Relaxed structures: Pn-3m SiC2N4(111) on Fd-3m C(111)

1 cell of SiC2N4(111) on 13 of C(111), with [01-1] along [3-41]; the film is strained by −3.4% and −3.4% in the plane and +3.1% along its normal. The learned potential PET-MAD placed the film on the substrate, for up to three pairs of terminations. DFT then relaxed up to 6 Å on each side of the interface, with the rest of the substrate held and the rest of the film rigid, and the same atoms of each slab alone.

The interface (202 C, 13 H, 40 N and 10 Si atoms), relaxed in r2SCAN+rVV10:
265
Lattice="-2.5165 8.7173 0 -6.2911 -6.5379 0 0 0 46.08" pbc="T T F"
H -6.29 -3.632 6.549
H -3.773 -3.632 6.549
H -7.548 -1.453 6.549
H -5.031 -1.453 6.549
H -2.515 -1.453 6.549
H -6.29 0.726 6.549
H -3.773 0.726 6.549
H -1.257 0.726 6.549
H -7.548 2.905 6.549
H -5.031 2.905 6.549
H -2.515 2.905 6.549
H -3.773 5.085 6.549
H -2.515 7.264 6.549
C -6.291 -3.633 7.649
C -3.774 -3.633 7.649
C -7.549 -1.453 7.649
C -5.032 -1.453 7.649
C -2.516 -1.453 7.649
C -6.291 0.726 7.649
C -3.774 0.726 7.649
C -1.258 0.726 7.649
C -7.549 2.905 7.649
C -5.032 2.905 7.649
C -2.516 2.905 7.649
C -3.774 5.085 7.649
C -2.516 7.264 7.649
C -6.291 -5.086 8.133
C -5.032 -2.906 8.133
C -6.291 -0.727 8.133
C -3.774 -0.727 8.133
C -1.258 -0.727 8.133
C -7.549 1.452 8.133
C -5.032 1.452 8.133
C -2.516 1.452 8.133
C -6.29 3.632 8.133
C -3.774 3.632 8.133
C -1.258 3.632 8.133
C -5.032 5.811 8.133
C -2.516 5.811 8.133
C -6.291 -5.085 9.675
C -5.033 -2.906 9.675
C -6.291 -0.727 9.675
C -3.775 -0.727 9.675
C -1.258 -0.727 9.675
C -7.549 1.453 9.675
C -5.033 1.453 9.675
C -2.516 1.453 9.675
C -6.291 3.632 9.675
C -3.775 3.632 9.675
C -1.258 3.632 9.675
C -5.033 5.811 9.675
C -2.516 5.811 9.675
C -5.033 -4.359 10.188
C -6.291 -2.18 10.188
C -3.774 -2.18 10.188
C -7.549 0 10.188
C -5.033 0 10.188
C -2.516 0 10.188
C 0 -0.001 10.188
C -6.291 2.179 10.188
C -3.774 2.179 10.188
C -1.258 2.179 10.188
C -5.033 4.358 10.188
C -2.516 4.358 10.188
C -3.774 6.538 10.188
C -5.033 -4.359 11.725
C -6.291 -2.179 11.725
C -3.775 -2.179 11.725
C -7.549 0 11.725
C -5.033 0 11.725
C -2.517 0 11.725
C 0 0 11.725
C -6.291 2.179 11.725
C -3.775 2.179 11.725
C -1.258 2.179 11.725
C -5.033 4.359 11.725
C -2.517 4.359 11.725
C -3.775 6.538 11.725
C -6.291 -3.632 12.239
C -3.775 -3.632 12.239
C -7.549 -1.453 12.239
C -5.033 -1.453 12.239
C -2.517 -1.453 12.239
C -6.291 0.726 12.239
C -3.775 0.726 12.239
C -1.258 0.726 12.239
C -7.549 2.906 12.239
C -5.033 2.906 12.239
C -2.517 2.906 12.239
C -3.775 5.085 12.239
C -2.517 7.264 12.239
C -6.291 -3.632 13.78
C -3.775 -3.632 13.78
C -7.549 -1.453 13.78
C -5.033 -1.453 13.78
C -2.517 -1.453 13.78
C -6.291 0.726 13.78
C -3.775 0.726 13.78
C -1.258 0.726 13.78
C -7.549 2.906 13.78
C -5.033 2.906 13.78
C -2.517 2.906 13.78
C -3.775 5.085 13.78
C -2.517 7.264 13.78
C -6.291 -5.085 14.294
C -5.033 -2.906 14.294
C -6.291 -0.726 14.294
C -3.775 -0.726 14.294
C -1.258 -0.726 14.294
C -7.549 1.453 14.294
C -5.033 1.453 14.294
C -2.517 1.453 14.294
C -6.291 3.632 14.294
C -3.775 3.632 14.294
C -1.258 3.632 14.294
C -5.033 5.812 14.294
C -2.517 5.812 14.294
C -6.291 -5.085 15.835
C -5.033 -2.906 15.835
C -6.291 -0.726 15.835
C -3.775 -0.726 15.835
C -1.258 -0.726 15.835
C -7.549 1.453 15.835
C -5.033 1.453 15.835
C -2.517 1.453 15.835
C -6.291 3.632 15.835
C -3.775 3.632 15.835
C -1.258 3.632 15.835
C -5.033 5.812 15.835
C -2.517 5.812 15.835
C -5.033 -4.359 16.348
C -6.291 -2.179 16.348
C -3.775 -2.179 16.348
C -7.549 0 16.348
C -5.033 0 16.348
C -2.517 0 16.348
C 0 0 16.348
C -6.291 2.179 16.348
C -3.775 2.179 16.348
C -1.258 2.179 16.348
C -5.033 4.359 16.348
C -2.517 4.359 16.348
C -3.775 6.538 16.348
C -5.028 -4.354 17.914
C -6.288 -2.176 17.899
C -3.773 -2.176 17.905
C -7.551 0.001 17.9
C -5.033 0.001 17.907
C -2.516 -0.004 17.939
C -0.006 0.003 17.938
C -6.29 2.178 17.896
C -3.777 2.174 17.879
C -1.257 2.179 17.897
C -5.037 4.359 17.874
C -2.516 4.362 17.874
C -3.777 6.538 17.905
C -6.29 -3.623 18.382
C -3.765 -3.628 18.398
C -7.547 -1.45 18.385
C -2.514 -1.461 18.418
C -5.032 -1.449 18.399
C -6.294 0.721 18.402
C -3.781 0.727 18.413
C -1.267 0.738 18.432
C -7.543 2.909 18.389
C -5.028 2.909 18.365
C -2.52 2.9 18.355
C -3.784 5.081 18.377
C -2.516 7.255 18.383
C -5.04 2.9 19.925
C -2.496 2.925 19.854
C -3.759 5.089 19.914
C -3.776 -3.646 20.023
C -5.011 -1.455 19.994
C -7.555 -1.449 19.993
C -6.304 0.749 19.999
C -6.282 -3.615 20.112
C -2.501 -1.446 20.127
C -3.796 0.744 20.125
C -7.554 2.908 20.131
C -1.262 0.757 20.174
C -2.525 7.278 20.153
C -5.05 1.473 20.347
C -6.281 3.628 20.326
C -1.259 3.641 20.291
C -2.519 5.813 20.314
C -6.292 -5.065 20.38
C -5.015 -2.902 20.354
C -3.762 -0.717 20.363
C -1.265 -0.71 20.439
C -7.564 1.459 20.371
C -3.741 3.623 20.366
C -6.29 -0.722 20.507
C -2.556 1.587 20.573
C -4.994 5.74 20.564
N -3.587 3.516 21.802
N -6.317 -0.8 21.927
C -2.766 2.354 22.044
Si -4.543 4.968 22.365
C -6.05 -0.055 22.848
N -5.727 -4.859 23.086
N -2.235 2.06 23.136
C -4.57 -4.523 23.154
N -5.921 4.531 23.251
N -3.62 6.039 23.296
C -3.628 7.219 23.602
N -5.823 0.574 23.852
Si -0.921 1.326 23.868
N -1.082 -0.364 23.999
N -0.775 1.975 25.418
Si -5.803 0.535 25.54
N -4.843 -0.739 26.078
N -7.37 0.333 26.113
N -5.177 1.987 26.09
C -3.91 -1.282 26.61
C -0.781 1.968 26.618
C -5.18 3.065 26.621
C -2.026 6.326 26.617
N -2.977 -1.841 27.128
N -5.163 4.152 27.138
N -2.978 5.79 27.122
Si -4.548 5.608 27.695
N -0.783 1.97 27.817
N -4.547 5.601 29.363
Si -0.774 1.979 29.486
N -6.109 -5.811 30.055
N -6.447 -3.108 30.056
N -2.332 1.776 30.064
C -6.438 -2.02 30.572
C -3.284 1.24 30.567
C -7.685 2.35 30.56
C -4.556 5.6 30.568
N -6.422 -0.933 31.088
N -4.237 0.705 31.072
N -6.752 1.791 31.078
Si -5.806 0.523 31.646
N -4.558 5.603 31.767
N -5.806 0.516 33.314
Si -4.549 5.611 33.436
N -3.59 -3.309 34.014
N -3.593 4.359 34.005
N -3.93 7.062 34.006
C -4.542 -3.845 34.518
C -1.405 -0.568 34.522
C -5.814 0.515 34.519
C -2.652 3.803 34.511
N -5.495 -4.399 34.976
N -1.418 0.522 35.028
N -1.725 3.242 35.024
Si -0.759 1.976 35.646
N -5.838 0.48 35.724
Si -5.921 0.749 37.347
N -0.586 1.994 37.284
N -5.983 2.401 37.736
C -5.919 3.578 37.773
N -5.945 4.815 37.845
N -3.149 5.394 37.837
Si -4.711 5.902 37.876
C -2.083 6.024 37.895
N -2.519 -1.21 38.028
N -7.318 0.011 37.989
C -3.583 -0.585 38.058
N -4.574 0.062 38.117
C -1.18 1.701 38.369
N -1.684 1.445 39.414

The slab of Fd-3m C(111) alone (182 C and 13 H atoms), relaxed in r2SCAN+rVV10:
195
Lattice="-2.5165 8.7173 0 -6.2911 -6.5379 0 0 0 28" pbc="T T F"
H -6.29 -3.632 7.019
H -3.773 -3.632 7.019
H -7.548 -1.453 7.019
H -5.031 -1.453 7.019
H -2.515 -1.453 7.019
H -6.29 0.726 7.019
H -3.773 0.726 7.019
H -1.257 0.726 7.019
H -7.548 2.905 7.019
H -5.031 2.905 7.019
H -2.515 2.905 7.019
H -3.773 5.085 7.019
H -2.515 7.264 7.019
C -6.291 -3.633 8.12
C -3.774 -3.633 8.12
C -7.549 -1.453 8.12
C -5.032 -1.453 8.12
C -2.516 -1.453 8.12
C -6.291 0.726 8.12
C -3.774 0.726 8.12
C -1.258 0.726 8.12
C -7.549 2.905 8.12
C -5.032 2.905 8.12
C -2.516 2.905 8.12
C -3.774 5.085 8.12
C -2.516 7.264 8.12
C -6.291 -5.086 8.604
C -5.032 -2.906 8.604
C -6.291 -0.727 8.604
C -3.774 -0.727 8.604
C -1.258 -0.727 8.604
C -7.549 1.452 8.604
C -5.032 1.452 8.604
C -2.516 1.452 8.604
C -6.29 3.632 8.604
C -3.774 3.632 8.604
C -1.258 3.632 8.604
C -5.032 5.811 8.604
C -2.516 5.811 8.604
C -6.291 -5.085 10.146
C -5.033 -2.906 10.146
C -6.291 -0.727 10.146
C -3.775 -0.727 10.146
C -1.258 -0.727 10.146
C -7.549 1.453 10.146
C -5.033 1.453 10.146
C -2.516 1.453 10.146
C -6.291 3.632 10.146
C -3.775 3.632 10.146
C -1.258 3.632 10.146
C -5.033 5.811 10.146
C -2.516 5.811 10.146
C -5.033 -4.359 10.658
C -6.291 -2.18 10.658
C -3.774 -2.18 10.658
C -7.549 0 10.658
C -5.033 0 10.658
C -2.516 0 10.658
C 0 -0.001 10.658
C -6.291 2.179 10.658
C -3.774 2.179 10.658
C -1.258 2.179 10.658
C -5.033 4.358 10.658
C -2.516 4.358 10.658
C -3.774 6.538 10.658
C -5.033 -4.359 12.196
C -6.291 -2.179 12.196
C -3.775 -2.179 12.196
C -7.549 0 12.196
C -5.033 0 12.196
C -2.517 0 12.196
C 0 0 12.196
C -6.291 2.179 12.196
C -3.775 2.179 12.196
C -1.258 2.179 12.196
C -5.033 4.359 12.196
C -2.517 4.359 12.196
C -3.775 6.538 12.196
C -6.291 -3.632 12.709
C -3.775 -3.632 12.709
C -7.549 -1.453 12.709
C -5.033 -1.453 12.709
C -2.517 -1.453 12.709
C -6.291 0.726 12.709
C -3.775 0.726 12.709
C -1.258 0.726 12.709
C -7.549 2.906 12.709
C -5.033 2.906 12.709
C -2.517 2.906 12.709
C -3.775 5.085 12.709
C -2.517 7.264 12.709
C -6.291 -3.632 14.25
C -3.775 -3.632 14.25
C -7.549 -1.453 14.25
C -5.033 -1.453 14.25
C -2.517 -1.453 14.25
C -6.291 0.726 14.25
C -3.775 0.726 14.25
C -1.258 0.726 14.25
C -7.549 2.906 14.25
C -5.033 2.906 14.25
C -2.517 2.906 14.25
C -3.775 5.085 14.25
C -2.517 7.264 14.25
C -6.291 -5.085 14.764
C -5.033 -2.906 14.764
C -6.291 -0.726 14.764
C -3.775 -0.726 14.764
C -1.258 -0.726 14.764
C -7.549 1.453 14.764
C -5.033 1.453 14.764
C -2.517 1.453 14.764
C -6.291 3.632 14.764
C -3.775 3.632 14.764
C -1.258 3.632 14.764
C -5.033 5.812 14.764
C -2.517 5.812 14.764
C -6.291 -5.085 16.305
C -5.033 -2.906 16.305
C -6.291 -0.726 16.305
C -3.775 -0.726 16.305
C -1.258 -0.726 16.305
C -7.549 1.453 16.305
C -5.033 1.453 16.305
C -2.517 1.453 16.305
C -6.291 3.632 16.305
C -3.775 3.632 16.305
C -1.258 3.632 16.305
C -5.033 5.812 16.305
C -2.517 5.812 16.305
C -5.033 -4.359 16.819
C -6.291 -2.179 16.819
C -3.775 -2.179 16.819
C -7.549 0 16.819
C -5.033 0 16.819
C -2.517 0 16.819
C 0 0 16.819
C -6.291 2.179 16.819
C -3.775 2.179 16.819
C -1.258 2.179 16.819
C -5.033 4.359 16.819
C -2.517 4.359 16.819
C -3.775 6.538 16.819
C -5.031 -4.358 18.376
C -6.291 -2.179 18.377
C -3.772 -2.18 18.376
C -7.547 0.001 18.375
C -5.035 0.001 18.375
C -2.516 0.003 18.375
C 0 0 18.376
C -6.29 2.181 18.376
C -3.773 2.179 18.375
C -1.258 2.182 18.375
C -5.032 4.357 18.376
C -2.515 4.361 18.376
C -3.775 6.54 18.375
C -6.29 -3.633 18.859
C -3.772 -3.634 18.86
C -7.549 -1.452 18.858
C -5.031 -1.453 18.857
C -2.515 -1.451 18.859
C -6.291 0.728 18.86
C -3.776 0.726 18.859
C -1.257 0.728 18.858
C -7.548 2.906 18.858
C -5.031 2.903 18.859
C -2.516 2.907 18.859
C -3.775 5.086 18.858
C -2.515 7.264 18.858
C -6.29 -3.63 20.546
C -3.774 -3.632 20.547
C -7.548 -1.452 20.547
C -5.033 -1.452 20.545
C -2.517 -1.453 20.547
C -6.291 0.729 20.547
C -3.774 0.727 20.547
C -1.257 0.726 20.547
C -7.55 2.908 20.546
C -5.031 2.907 20.547
C -2.516 2.906 20.546
C -3.773 5.086 20.546
C -2.516 7.265 20.546
C -6.291 -5.083 20.813
C -5.032 -2.904 20.812
C -6.29 -0.725 20.812
C -3.775 -0.726 20.814
C -1.258 -0.727 20.814
C -7.549 1.455 20.812
C -5.032 1.454 20.814
C -2.515 1.453 20.814
C -6.29 3.632 20.813
C -3.773 3.634 20.813
C -1.258 3.633 20.812
C -5.032 5.811 20.813
C -2.515 5.812 20.813

The strained slab of Pn-3m SiC2N4(111) alone (20 C, 40 N and 10 Si atoms), relaxed in r2SCAN+rVV10:
70
Lattice="-2.5165 8.7173 0 -6.2911 -6.5379 0 0 0 30.24" pbc="T T F"
N -5.992 -4.439 6.838
C -4.976 -3.824 6.889
N -3.921 -3.193 6.907
N -7.06 -1.537 6.943
N -4.368 3.609 6.949
N -2.472 2.138 7.135
C -3.369 2.91 7.074
Si -4.875 5.131 7.202
C -6.54 -0.553 7.344
C -1.209 -1.213 7.727
N -3.839 6.285 7.676
N -1.022 -0.05 7.785
N -5.978 0.531 7.774
Si -1.007 1.646 7.821
Si -5.883 0.639 9.43
N -0.814 2.166 9.378
N -5.249 2.135 9.976
N -4.9 -0.583 10.109
N -7.416 0.486 10.166
C -3.968 -1.172 10.576
C -0.839 2.078 10.584
C -5.237 3.174 10.588
C -2.083 6.435 10.583
N -3.035 -1.731 11.094
N -5.221 4.262 11.104
N -3.036 5.9 11.088
Si -4.606 5.718 11.662
N -0.841 2.08 11.783
N -4.605 5.711 13.33
Si -0.832 2.089 13.452
N -6.167 -5.701 14.021
N -6.504 -2.998 14.022
N -2.39 1.886 14.03
C -6.496 -1.911 14.538
C -3.342 1.35 14.534
C -7.743 2.46 14.527
C -4.614 5.71 14.535
N -4.295 0.815 15.039
N -6.81 1.901 15.044
N -6.479 -0.823 15.054
Si -5.864 0.633 15.612
N -4.616 5.712 15.733
N -5.863 0.626 17.28
Si -4.607 5.721 17.402
N -3.648 -3.2 17.981
N -3.651 4.469 17.972
N -3.988 7.172 17.973
C -4.6 -3.735 18.484
C -1.463 -0.458 18.489
C -5.872 0.625 18.485
C -2.71 3.913 18.477
N -5.553 -4.289 18.943
N -1.476 0.632 18.994
N -1.782 3.352 18.991
Si -0.817 2.086 19.613
N -5.896 0.59 19.69
Si -5.979 0.859 21.314
N -0.644 2.104 21.25
N -6.041 2.511 21.702
C -5.976 3.688 21.739
N -6.003 4.924 21.811
N -3.207 5.504 21.803
Si -4.769 6.011 21.842
C -2.141 6.134 21.861
N -2.577 -1.101 21.995
C -3.641 -0.475 22.024
N -7.376 0.121 21.955
N -4.632 0.172 22.083
C -1.238 1.811 22.336
N -1.742 1.555 23.381
